Relaxed structures from a DFT study of CHOH adsorbed on Ir(111) precovered with 7.8 CH per nm²

They can include metastable forms and reference structures, such as a clean host or a free molecule. Learned potentials proposed many of the starting structures, and made any amorphous part.

A slab (C9H10Ir96O), relaxed in rev-vdW-DF2 with the first 64 atoms held:
116
Lattice="10.9144 0 0 -5.4572 9.4522 0 0 0 27.5" pbc="T T F"
Ir 1.364 0.788 6
Ir 4.093 0.788 6
Ir 6.822 0.788 6
Ir 9.55 0.788 6
Ir 0 3.151 6
Ir 2.729 3.151 6
Ir 5.457 3.151 6
Ir 8.186 3.151 6
Ir -1.364 5.514 6
Ir 1.364 5.514 6
Ir 4.093 5.514 6
Ir 6.822 5.514 6
Ir -2.729 7.877 6
Ir 0 7.877 6
Ir 2.729 7.877 6
Ir 5.457 7.877 6
Ir 0 0 8.228
Ir 2.729 0 8.228
Ir 5.457 0 8.228
Ir 8.186 0 8.228
Ir -1.364 2.363 8.228
Ir 1.364 2.363 8.228
Ir 4.093 2.363 8.228
Ir 6.822 2.363 8.228
Ir -2.729 4.726 8.228
Ir 0 4.726 8.228
Ir 2.729 4.726 8.228
Ir 5.457 4.726 8.228
Ir -4.093 7.089 8.228
Ir -1.364 7.089 8.228
Ir 1.364 7.089 8.228
Ir 4.093 7.089 8.228
Ir 0 1.575 10.456
Ir 2.729 1.575 10.456
Ir 5.457 1.575 10.456
Ir 8.186 1.575 10.456
Ir -1.364 3.938 10.456
Ir 1.364 3.938 10.456
Ir 4.093 3.938 10.456
Ir 6.822 3.938 10.456
Ir -2.729 6.301 10.456
Ir 0 6.301 10.456
Ir 2.729 6.301 10.456
Ir 5.457 6.301 10.456
Ir -4.093 8.665 10.456
Ir -1.364 8.665 10.456
Ir 1.364 8.665 10.456
Ir 4.093 8.665 10.456
Ir 1.364 0.788 12.684
Ir 4.093 0.788 12.684
Ir 6.822 0.788 12.684
Ir 9.55 0.788 12.684
Ir 0 3.151 12.684
Ir 2.729 3.151 12.684
Ir 5.457 3.151 12.684
Ir 8.186 3.151 12.684
Ir -1.364 5.514 12.684
Ir 1.364 5.514 12.684
Ir 4.093 5.514 12.684
Ir 6.822 5.514 12.684
Ir -2.729 7.877 12.684
Ir 0 7.877 12.684
Ir 2.729 7.877 12.684
Ir 5.457 7.877 12.684
Ir 5.469 0.001 14.873
Ir -1.362 2.361 14.871
Ir 1.359 2.352 14.874
Ir 4.089 2.377 14.945
Ir 6.816 2.358 14.864
Ir 0.011 4.721 14.926
Ir 2.729 4.728 14.874
Ir 5.454 4.725 14.878
Ir 8.182 4.717 14.916
Ir -1.369 7.09 14.913
Ir 1.374 7.094 14.86
Ir 6.816 7.087 14.873
Ir -5.441 9.439 14.931
Ir -2.718 9.447 14.866
Ir 2.749 9.444 14.927
Ir 4.102 7.084 14.968
Ir 5.492 1.523 17.14
Ir -0.043 1.575 17.134
Ir 1.351 8.638 17.119
Ir -1.329 8.713 17.127
Ir 2.744 1.565 17.233
Ir 8.234 1.568 17.161
Ir 1.365 3.906 17.215
Ir 4.093 3.933 17.208
Ir 6.832 3.887 17.22
Ir -1.355 3.958 17.169
Ir -0.037 6.299 17.245
Ir 2.714 6.304 17.222
Ir 5.478 6.292 17.217
Ir -4.071 8.636 17.22
Ir -2.692 6.262 17.251
Ir 4.102 8.687 17.314
C 6.845 2.246 18.438
C 1.273 2.308 18.445
C 2.717 4.716 18.471
C 5.471 4.694 18.465
C -1.352 5.442 18.526
C -4.069 7.07 18.488
C 1.33 7.165 18.465
C -2.635 9.422 18.45
C 4.091 8.721 19.223
H 8.84 0.988 19.4
H 6.766 2.249 19.534
H 1.263 2.274 19.542
H -2.623 9.372 19.547
H 2.724 4.706 19.569
H 5.47 4.689 19.563
H -1.348 5.405 19.622
H -4.054 7.064 19.587
H 1.343 7.187 19.563
H 4.44 7.872 19.836
O 9.146 0.243 20.009

A slab (C9H10Ir96O), relaxed in rev-vdW-DF2 with the first 64 atoms held:
116
Lattice="10.9144 0 0 -5.4572 9.4522 0 0 0 27.5" pbc="T T F"
Ir 1.364 0.788 6
Ir 4.093 0.788 6
Ir 6.822 0.788 6
Ir 9.55 0.788 6
Ir 0 3.151 6
Ir 2.729 3.151 6
Ir 5.457 3.151 6
Ir 8.186 3.151 6
Ir -1.364 5.514 6
Ir 1.364 5.514 6
Ir 4.093 5.514 6
Ir 6.822 5.514 6
Ir -2.729 7.877 6
Ir 0 7.877 6
Ir 2.729 7.877 6
Ir 5.457 7.877 6
Ir 0 0 8.228
Ir 2.729 0 8.228
Ir 5.457 0 8.228
Ir 8.186 0 8.228
Ir -1.364 2.363 8.228
Ir 1.364 2.363 8.228
Ir 4.093 2.363 8.228
Ir 6.822 2.363 8.228
Ir -2.729 4.726 8.228
Ir 0 4.726 8.228
Ir 2.729 4.726 8.228
Ir 5.457 4.726 8.228
Ir -4.093 7.089 8.228
Ir -1.364 7.089 8.228
Ir 1.364 7.089 8.228
Ir 4.093 7.089 8.228
Ir 0 1.575 10.456
Ir 2.729 1.575 10.456
Ir 5.457 1.575 10.456
Ir 8.186 1.575 10.456
Ir -1.364 3.938 10.456
Ir 1.364 3.938 10.456
Ir 4.093 3.938 10.456
Ir 6.822 3.938 10.456
Ir -2.729 6.301 10.456
Ir 0 6.301 10.456
Ir 2.729 6.301 10.456
Ir 5.457 6.301 10.456
Ir -4.093 8.665 10.456
Ir -1.364 8.665 10.456
Ir 1.364 8.665 10.456
Ir 4.093 8.665 10.456
Ir 1.364 0.788 12.684
Ir 4.093 0.788 12.684
Ir 6.822 0.788 12.684
Ir 9.55 0.788 12.684
Ir 0 3.151 12.684
Ir 2.729 3.151 12.684
Ir 5.457 3.151 12.684
Ir 8.186 3.151 12.684
Ir -1.364 5.514 12.684
Ir 1.364 5.514 12.684
Ir 4.093 5.514 12.684
Ir 6.822 5.514 12.684
Ir -2.729 7.877 12.684
Ir 0 7.877 12.684
Ir 2.729 7.877 12.684
Ir 5.457 7.877 12.684
Ir 2.726 0.01 14.92
Ir 5.468 0.002 14.89
Ir -1.35 2.357 14.926
Ir 1.351 2.365 14.872
Ir 4.101 2.363 14.9
Ir 6.836 2.367 14.906
Ir 0.006 4.733 14.876
Ir 2.73 4.725 14.93
Ir 5.44 4.726 14.871
Ir 8.185 4.715 14.896
Ir -4.085 7.08 14.903
Ir -1.361 7.083 14.892
Ir 1.389 7.075 14.91
Ir 4.092 7.089 14.926
Ir 2.717 9.444 14.874
Ir 5.455 9.45 14.895
Ir 5.415 1.528 17.118
Ir 0.077 1.561 17.123
Ir 4.153 3.964 17.108
Ir 0.026 6.319 17.135
Ir -2.672 6.354 17.122
Ir 1.388 8.651 17.129
Ir 2.767 1.59 17.244
Ir 8.197 1.592 17.219
Ir -1.4 3.944 17.214
Ir 1.382 3.93 17.228
Ir 6.851 3.925 17.233
Ir 5.469 6.297 17.248
Ir 4.132 8.675 17.21
Ir -4.101 8.616 17.306
Ir -1.341 8.665 17.305
Ir 2.712 6.282 17.351
C -0.029 4.796 18.437
C 2.692 9.435 18.447
C 4.163 0.859 18.519
C 1.347 2.314 18.474
C 8.201 3.139 18.531
C 5.435 4.683 18.477
C -2.694 7.769 18.518
C 5.402 7.851 18.545
C 2.691 6.291 19.245
H 1.042 7.16 19.443
H -0.027 4.787 19.535
H 2.681 9.411 19.544
H 4.183 0.891 19.615
H 1.277 2.314 19.57
H 8.206 3.145 19.628
H 5.406 4.652 19.576
H -2.724 7.703 19.613
H 5.392 7.846 19.643
H 3.5 5.866 19.865
O 1.757 6.787 20.037

A slab (C9H10Ir96O), relaxed in rev-vdW-DF2 with the first 64 atoms held:
116
Lattice="10.9144 0 0 -5.4572 9.4522 0 0 0 27.5" pbc="T T F"
Ir 1.364 0.788 6
Ir 4.093 0.788 6
Ir 6.822 0.788 6
Ir 9.55 0.788 6
Ir 0 3.151 6
Ir 2.729 3.151 6
Ir 5.457 3.151 6
Ir 8.186 3.151 6
Ir -1.364 5.514 6
Ir 1.364 5.514 6
Ir 4.093 5.514 6
Ir 6.822 5.514 6
Ir -2.729 7.877 6
Ir 0 7.877 6
Ir 2.729 7.877 6
Ir 5.457 7.877 6
Ir 0 0 8.228
Ir 2.729 0 8.228
Ir 5.457 0 8.228
Ir 8.186 0 8.228
Ir -1.364 2.363 8.228
Ir 1.364 2.363 8.228
Ir 4.093 2.363 8.228
Ir 6.822 2.363 8.228
Ir -2.729 4.726 8.228
Ir 0 4.726 8.228
Ir 2.729 4.726 8.228
Ir 5.457 4.726 8.228
Ir -4.093 7.089 8.228
Ir -1.364 7.089 8.228
Ir 1.364 7.089 8.228
Ir 4.093 7.089 8.228
Ir 0 1.575 10.456
Ir 2.729 1.575 10.456
Ir 5.457 1.575 10.456
Ir 8.186 1.575 10.456
Ir -1.364 3.938 10.456
Ir 1.364 3.938 10.456
Ir 4.093 3.938 10.456
Ir 6.822 3.938 10.456
Ir -2.729 6.301 10.456
Ir 0 6.301 10.456
Ir 2.729 6.301 10.456
Ir 5.457 6.301 10.456
Ir -4.093 8.665 10.456
Ir -1.364 8.665 10.456
Ir 1.364 8.665 10.456
Ir 4.093 8.665 10.456
Ir 1.364 0.788 12.684
Ir 4.093 0.788 12.684
Ir 6.822 0.788 12.684
Ir 9.55 0.788 12.684
Ir 0 3.151 12.684
Ir 2.729 3.151 12.684
Ir 5.457 3.151 12.684
Ir 8.186 3.151 12.684
Ir -1.364 5.514 12.684
Ir 1.364 5.514 12.684
Ir 4.093 5.514 12.684
Ir 6.822 5.514 12.684
Ir -2.729 7.877 12.684
Ir 0 7.877 12.684
Ir 2.729 7.877 12.684
Ir 5.457 7.877 12.684
Ir 2.732 0.004 14.881
Ir 8.189 0 14.942
Ir 4.103 2.349 14.942
Ir -1.352 2.368 14.887
Ir 1.362 2.357 14.874
Ir 6.828 2.358 14.871
Ir -0.009 4.725 14.879
Ir 2.715 4.716 14.907
Ir 5.442 4.715 14.875
Ir 8.17 4.726 14.898
Ir -4.081 7.08 14.875
Ir -1.352 7.103 14.938
Ir 1.384 7.081 14.867
Ir 4.104 7.1 14.922
Ir -5.445 9.436 14.922
Ir 0.004 9.446 14.871
Ir -0.025 1.553 17.136
Ir -1.379 3.942 17.13
Ir 4.079 3.93 17.135
Ir -2.711 6.272 17.13
Ir 2.753 6.284 17.119
Ir 2.743 1.592 17.24
Ir 5.491 1.561 17.229
Ir 8.254 1.584 17.17
Ir 6.847 3.924 17.233
Ir -0.007 6.282 17.237
Ir 5.431 6.282 17.22
Ir -4.087 8.639 17.205
Ir 1.392 8.636 17.199
Ir -1.346 8.657 17.211
Ir 1.383 3.923 17.268
Ir 4.109 8.687 17.34
C 5.376 4.679 18.448
C -4.047 7.029 18.427
C 1.46 7.036 18.439
C 1.292 2.304 18.458
C 6.924 2.336 18.467
C -0.097 4.684 18.461
C -2.729 9.44 18.462
C 0.034 9.428 18.469
C 4.125 8.717 19.244
H 8.873 0.986 19.413
H 5.382 4.641 19.545
H -3.977 7 19.524
H 1.476 7.011 19.537
H 1.232 2.256 19.554
H 6.874 2.332 19.565
H -0.122 4.649 19.558
H -2.728 9.425 19.56
H 0.039 9.418 19.567
H 4.483 7.874 19.859
O 9.184 0.247 20.026

A slab (C9H10Ir96O), relaxed in rev-vdW-DF2 with the first 64 atoms held:
116
Lattice="10.9144 0 0 -5.4572 9.4522 0 0 0 27.5" pbc="T T F"
Ir 1.364 0.788 6
Ir 4.093 0.788 6
Ir 6.822 0.788 6
Ir 9.55 0.788 6
Ir 0 3.151 6
Ir 2.729 3.151 6
Ir 5.457 3.151 6
Ir 8.186 3.151 6
Ir -1.364 5.514 6
Ir 1.364 5.514 6
Ir 4.093 5.514 6
Ir 6.822 5.514 6
Ir -2.729 7.877 6
Ir 0 7.877 6
Ir 2.729 7.877 6
Ir 5.457 7.877 6
Ir 0 0 8.228
Ir 2.729 0 8.228
Ir 5.457 0 8.228
Ir 8.186 0 8.228
Ir -1.364 2.363 8.228
Ir 1.364 2.363 8.228
Ir 4.093 2.363 8.228
Ir 6.822 2.363 8.228
Ir -2.729 4.726 8.228
Ir 0 4.726 8.228
Ir 2.729 4.726 8.228
Ir 5.457 4.726 8.228
Ir -4.093 7.089 8.228
Ir -1.364 7.089 8.228
Ir 1.364 7.089 8.228
Ir 4.093 7.089 8.228
Ir 0 1.575 10.456
Ir 2.729 1.575 10.456
Ir 5.457 1.575 10.456
Ir 8.186 1.575 10.456
Ir -1.364 3.938 10.456
Ir 1.364 3.938 10.456
Ir 4.093 3.938 10.456
Ir 6.822 3.938 10.456
Ir -2.729 6.301 10.456
Ir 0 6.301 10.456
Ir 2.729 6.301 10.456
Ir 5.457 6.301 10.456
Ir -4.093 8.665 10.456
Ir -1.364 8.665 10.456
Ir 1.364 8.665 10.456
Ir 4.093 8.665 10.456
Ir 1.364 0.788 12.684
Ir 4.093 0.788 12.684
Ir 6.822 0.788 12.684
Ir 9.55 0.788 12.684
Ir 0 3.151 12.684
Ir 2.729 3.151 12.684
Ir 5.457 3.151 12.684
Ir 8.186 3.151 12.684
Ir -1.364 5.514 12.684
Ir 1.364 5.514 12.684
Ir 4.093 5.514 12.684
Ir 6.822 5.514 12.684
Ir -2.729 7.877 12.684
Ir 0 7.877 12.684
Ir 2.729 7.877 12.684
Ir 5.457 7.877 12.684
Ir 5.455 0.004 14.918
Ir -1.351 2.359 14.901
Ir 1.383 2.356 14.91
Ir 4.092 2.362 14.873
Ir 6.83 2.352 14.89
Ir 0.008 4.726 14.913
Ir 2.742 4.728 14.901
Ir 5.468 4.726 14.922
Ir 8.176 4.724 14.87
Ir -4.091 7.091 14.883
Ir -1.378 7.075 14.901
Ir 1.356 7.087 14.867
Ir 4.094 7.098 14.922
Ir -5.447 9.437 14.921
Ir -2.715 9.443 14.88
Ir 2.741 9.439 14.904
Ir 8.157 1.519 17.132
Ir 6.895 3.928 17.123
Ir 0.044 6.352 17.123
Ir -1.365 8.632 17.12
Ir -0.017 1.599 17.175
Ir 2.762 1.597 17.226
Ir 5.504 1.606 17.244
Ir 1.322 3.912 17.154
Ir 4.102 3.959 17.219
Ir -2.684 6.277 17.247
Ir 2.741 6.282 17.227
Ir 5.427 6.283 17.211
Ir -4.092 8.67 17.201
Ir 1.367 8.681 17.243
Ir -1.327 3.921 17.252
Ir 4.138 8.72 17.334
C -2.667 9.427 18.422
C 6.868 0.819 18.516
C 4.129 2.407 18.499
C 0.056 3.125 18.504
C 8.172 4.653 18.479
C 4.094 5.509 18.526
C 1.337 7.066 18.479
C 6.794 7.081 18.455
C 4.136 8.745 19.232
H -0.267 0.824 19.429
H -2.593 9.373 19.516
H 6.915 0.845 19.612
H 4.125 2.385 19.595
H 0.11 3.172 19.6
H 8.098 4.651 19.575
H 4.102 5.505 19.624
H 1.291 7.04 19.576
H 6.814 7.074 19.553
H 3.603 7.99 19.838
O 10.199 0.149 20.028

A slab (C9H10Ir96O), relaxed in rev-vdW-DF2 with the first 64 atoms held:
116
Lattice="10.9144 0 0 -5.4572 9.4522 0 0 0 27.5" pbc="T T F"
Ir 1.364 0.788 6
Ir 4.093 0.788 6
Ir 6.822 0.788 6
Ir 9.55 0.788 6
Ir 0 3.151 6
Ir 2.729 3.151 6
Ir 5.457 3.151 6
Ir 8.186 3.151 6
Ir -1.364 5.514 6
Ir 1.364 5.514 6
Ir 4.093 5.514 6
Ir 6.822 5.514 6
Ir -2.729 7.877 6
Ir 0 7.877 6
Ir 2.729 7.877 6
Ir 5.457 7.877 6
Ir 0 0 8.228
Ir 2.729 0 8.228
Ir 5.457 0 8.228
Ir 8.186 0 8.228
Ir -1.364 2.363 8.228
Ir 1.364 2.363 8.228
Ir 4.093 2.363 8.228
Ir 6.822 2.363 8.228
Ir -2.729 4.726 8.228
Ir 0 4.726 8.228
Ir 2.729 4.726 8.228
Ir 5.457 4.726 8.228
Ir -4.093 7.089 8.228
Ir -1.364 7.089 8.228
Ir 1.364 7.089 8.228
Ir 4.093 7.089 8.228
Ir 0 1.575 10.456
Ir 2.729 1.575 10.456
Ir 5.457 1.575 10.456
Ir 8.186 1.575 10.456
Ir -1.364 3.938 10.456
Ir 1.364 3.938 10.456
Ir 4.093 3.938 10.456
Ir 6.822 3.938 10.456
Ir -2.729 6.301 10.456
Ir 0 6.301 10.456
Ir 2.729 6.301 10.456
Ir 5.457 6.301 10.456
Ir -4.093 8.665 10.456
Ir -1.364 8.665 10.456
Ir 1.364 8.665 10.456
Ir 4.093 8.665 10.456
Ir 1.364 0.788 12.684
Ir 4.093 0.788 12.684
Ir 6.822 0.788 12.684
Ir 9.55 0.788 12.684
Ir 0 3.151 12.684
Ir 2.729 3.151 12.684
Ir 5.457 3.151 12.684
Ir 8.186 3.151 12.684
Ir -1.364 5.514 12.684
Ir 1.364 5.514 12.684
Ir 4.093 5.514 12.684
Ir 6.822 5.514 12.684
Ir -2.729 7.877 12.684
Ir 0 7.877 12.684
Ir 2.729 7.877 12.684
Ir 5.457 7.877 12.684
Ir -0.001 0.002 14.925
Ir 2.725 0.013 14.868
Ir -1.349 2.374 14.922
Ir 1.37 2.363 14.873
Ir 4.107 2.367 14.906
Ir 6.835 2.358 14.884
Ir -2.732 4.732 14.89
Ir 0.002 4.716 14.875
Ir 5.448 4.719 14.888
Ir -1.336 7.072 14.918
Ir 1.373 7.093 14.869
Ir 4.088 7.092 14.884
Ir 6.803 7.07 14.884
Ir -0.006 9.45 14.872
Ir 2.727 9.44 14.926
Ir 2.722 4.74 14.951
Ir 2.735 1.562 17.131
Ir 8.188 1.57 17.091
Ir 4.094 3.922 17.134
Ir -4.022 8.62 17.052
Ir 5.426 1.552 17.232
Ir -1.354 3.933 17.222
Ir 1.403 3.902 17.231
Ir 0.021 6.285 17.213
Ir 2.747 6.321 17.215
Ir 5.467 6.338 17.23
Ir -2.72 6.36 17.157
Ir -1.426 8.648 17.158
Ir 1.35 8.67 17.233
Ir -0.017 1.532 17.334
Ir 6.829 3.937 17.286
Ir 4.119 8.741 17.318
C 1.473 2.299 18.481
C 6.883 2.261 18.45
C 0.026 4.699 18.471
C 5.351 4.721 18.456
C -2.682 4.845 18.451
C 1.369 7.094 18.476
C 4.11 7.12 18.494
C -0.119 9.408 18.454
C 10.233 0.417 18.976
H -4.515 8.909 19.384
H 6.91 2.218 19.548
H -2.656 4.882 19.548
H 9.43 0.883 19.562
H 1.52 2.285 19.577
H 0.026 4.709 19.568
H 5.307 4.731 19.553
H 1.371 7.081 19.573
H 4.101 7.084 19.59
H -0.122 9.367 19.55
O -5.259 9.34 19.881

A slab (C8H8Ir96), relaxed in rev-vdW-DF2 with the first 64 atoms held:
112
Lattice="10.9144 0 0 -5.4572 9.4522 0 0 0 27.5" pbc="T T F"
Ir 1.364 0.788 6
Ir 4.093 0.788 6
Ir 6.822 0.788 6
Ir 9.55 0.788 6
Ir 0 3.151 6
Ir 2.729 3.151 6
Ir 5.457 3.151 6
Ir 8.186 3.151 6
Ir -1.364 5.514 6
Ir 1.364 5.514 6
Ir 4.093 5.514 6
Ir 6.822 5.514 6
Ir -2.729 7.877 6
Ir 0 7.877 6
Ir 2.729 7.877 6
Ir 5.457 7.877 6
Ir 0 0 8.228
Ir 2.729 0 8.228
Ir 5.457 0 8.228
Ir 8.186 0 8.228
Ir -1.364 2.363 8.228
Ir 1.364 2.363 8.228
Ir 4.093 2.363 8.228
Ir 6.822 2.363 8.228
Ir -2.729 4.726 8.228
Ir 0 4.726 8.228
Ir 2.729 4.726 8.228
Ir 5.457 4.726 8.228
Ir -4.093 7.089 8.228
Ir -1.364 7.089 8.228
Ir 1.364 7.089 8.228
Ir 4.093 7.089 8.228
Ir 0 1.575 10.456
Ir 2.729 1.575 10.456
Ir 5.457 1.575 10.456
Ir 8.186 1.575 10.456
Ir -1.364 3.938 10.456
Ir 1.364 3.938 10.456
Ir 4.093 3.938 10.456
Ir 6.822 3.938 10.456
Ir -2.729 6.301 10.456
Ir 0 6.301 10.456
Ir 2.729 6.301 10.456
Ir 5.457 6.301 10.456
Ir -4.093 8.665 10.456
Ir -1.364 8.665 10.456
Ir 1.364 8.665 10.456
Ir 4.093 8.665 10.456
Ir 1.364 0.788 12.684
Ir 4.093 0.788 12.684
Ir 6.822 0.788 12.684
Ir 9.55 0.788 12.684
Ir 0 3.151 12.684
Ir 2.729 3.151 12.684
Ir 5.457 3.151 12.684
Ir 8.186 3.151 12.684
Ir -1.364 5.514 12.684
Ir 1.364 5.514 12.684
Ir 4.093 5.514 12.684
Ir 6.822 5.514 12.684
Ir -2.729 7.877 12.684
Ir 0 7.877 12.684
Ir 2.729 7.877 12.684
Ir 5.457 7.877 12.684
Ir 5.453 0.006 14.92
Ir -1.35 2.371 14.9
Ir 1.384 2.357 14.915
Ir 4.093 2.36 14.876
Ir 6.829 2.355 14.898
Ir 0.007 4.726 14.916
Ir 2.741 4.727 14.904
Ir 5.465 4.725 14.927
Ir 8.174 4.724 14.871
Ir -4.083 7.085 14.888
Ir -1.378 7.075 14.906
Ir 1.346 7.082 14.87
Ir 4.092 7.087 14.913
Ir -5.437 9.438 14.88
Ir -2.712 9.444 14.883
Ir 2.734 9.443 14.895
Ir 6.892 3.928 17.125
Ir 0.045 6.354 17.132
Ir -1.37 8.63 17.126
Ir 4.148 8.727 17.063
Ir 8.168 1.502 17.16
Ir -0.042 1.574 17.186
Ir 2.765 1.599 17.226
Ir 5.508 1.601 17.25
Ir 1.315 3.904 17.158
Ir 4.102 3.965 17.224
Ir 5.416 6.305 17.232
Ir -4.117 8.683 17.226
Ir -1.332 3.925 17.251
Ir -2.695 6.284 17.255
Ir 2.74 6.291 17.25
Ir 1.382 8.672 17.259
C -2.668 9.433 18.425
C 6.87 0.807 18.529
C 4.134 2.409 18.5
C 0.045 3.103 18.494
C 8.168 4.654 18.48
C 4.091 5.511 18.542
C 1.334 7.065 18.5
C 6.781 7.092 18.474
H -2.6 9.387 19.52
H 6.914 0.837 19.624
H 4.124 2.387 19.596
H 0.088 3.08 19.589
H 8.095 4.647 19.576
H 4.096 5.505 19.639
H 1.288 7.04 19.596
H 6.81 7.087 19.571
